Relaxed point defects in Zr5BN4 (I4/m)

Each is one defect in a periodic cell, named by the atoms that it adds and removes. Nearby atoms may have rearranged, and its site needn't be the most stable one. Unless it was free, the lattice is the bulk crystal's, which may come from another functional.

Ga in place of one N atom (B8GaN31Zr40), relaxed in r2SCAN:
80
Lattice="-7.3602 7.3602 0 7.3602 0 9.2579 14.7204 14.7204 18.5157" pbc="T T T"
Zr -5.138 8.091 2.326
N -1.497 4.419 2.352
Zr 1.468 2.931 4.645
N -2.221 6.609 4.629
Zr -0.009 7.375 4.632
Zr -2.949 8.825 4.626
N 0.754 5.141 4.697
N 4.431 1.461 6.933
Zr 3.675 3.674 6.933
N 2.931 5.9 6.942
B 0.005 7.359 6.941
Zr 2.222 8.091 6.932
N -1.497 11.779 6.905
Zr 0.731 5.143 6.954
Zr -0.729 9.585 6.95
N 6.591 2.186 9.258
Zr 5.788 4.36 9.258
Zr 2.943 5.892 9.258
N 5.101 6.63 9.258
N 2.24 8.067 9.258
Zr 4.404 8.829 9.258
Zr 1.479 10.147 9.258
Ga 0.767 12.53 9.258
N 8.835 2.886 11.615
Zr 5.148 6.623 11.559
B 7.356 7.369 11.591
N 4.429 8.819 11.578
Zr 6.621 9.584 11.585
Zr 3.669 11.052 11.569
N 5.899 11.796 11.575
N 2.969 13.275 11.614
Zr 2.219 15.442 11.566
Zr 8.087 5.12 11.744
N 8.114 12.501 13.818
B 11.036 3.676 13.881
Zr 10.321 5.901 13.895
N 9.582 8.111 13.886
N 6.603 9.58 13.886
Zr 8.828 10.291 13.871
B 11.036 11.037 13.892
Zr 5.885 11.765 13.877
N 5.139 13.969 13.887
Zr 4.411 16.185 13.89
Zr 8.087 12.48 16.03
Zr 12.509 6.623 16.214
N 11.79 8.819 16.196
N 8.835 10.247 16.159
Zr 11.029 11.052 16.204
N 10.329 13.275 16.16
B 7.356 14.729 16.182
Zr 9.579 15.442 16.208
Zr 6.621 16.944 16.189
N 5.899 19.156 16.199
Zr 14.671 7.526 18.516
N 13.954 9.626 18.516
B 11.047 11.04 18.516
Zr 13.26 11.77 18.516
Zr 10.467 13.336 18.516
N 12.558 13.986 18.516
Zr 14.715 14.71 18.516
N 9.587 15.518 18.516
Zr 11.781 16.188 18.516
Zr 8.819 17.667 18.516
B 11.005 18.393 18.516
N 8.109 19.862 18.516
N 16.179 10.289 20.831
Zr 15.451 12.503 20.819
Zr 12.513 13.998 20.844
B 14.726 14.719 20.833
N 11.791 16.182 20.84
Zr 13.992 16.946 20.824
Zr 11.035 18.394 20.84
N 10.291 20.62 20.831
Zr 17.682 13.261 23.136
Zr 14.711 14.735 23.142
N 16.942 15.472 23.146
N 13.963 16.94 23.146
Zr 13.245 19.125 23.154
Zr 19.873 13.998 25.445
N 16.179 17.649 25.459
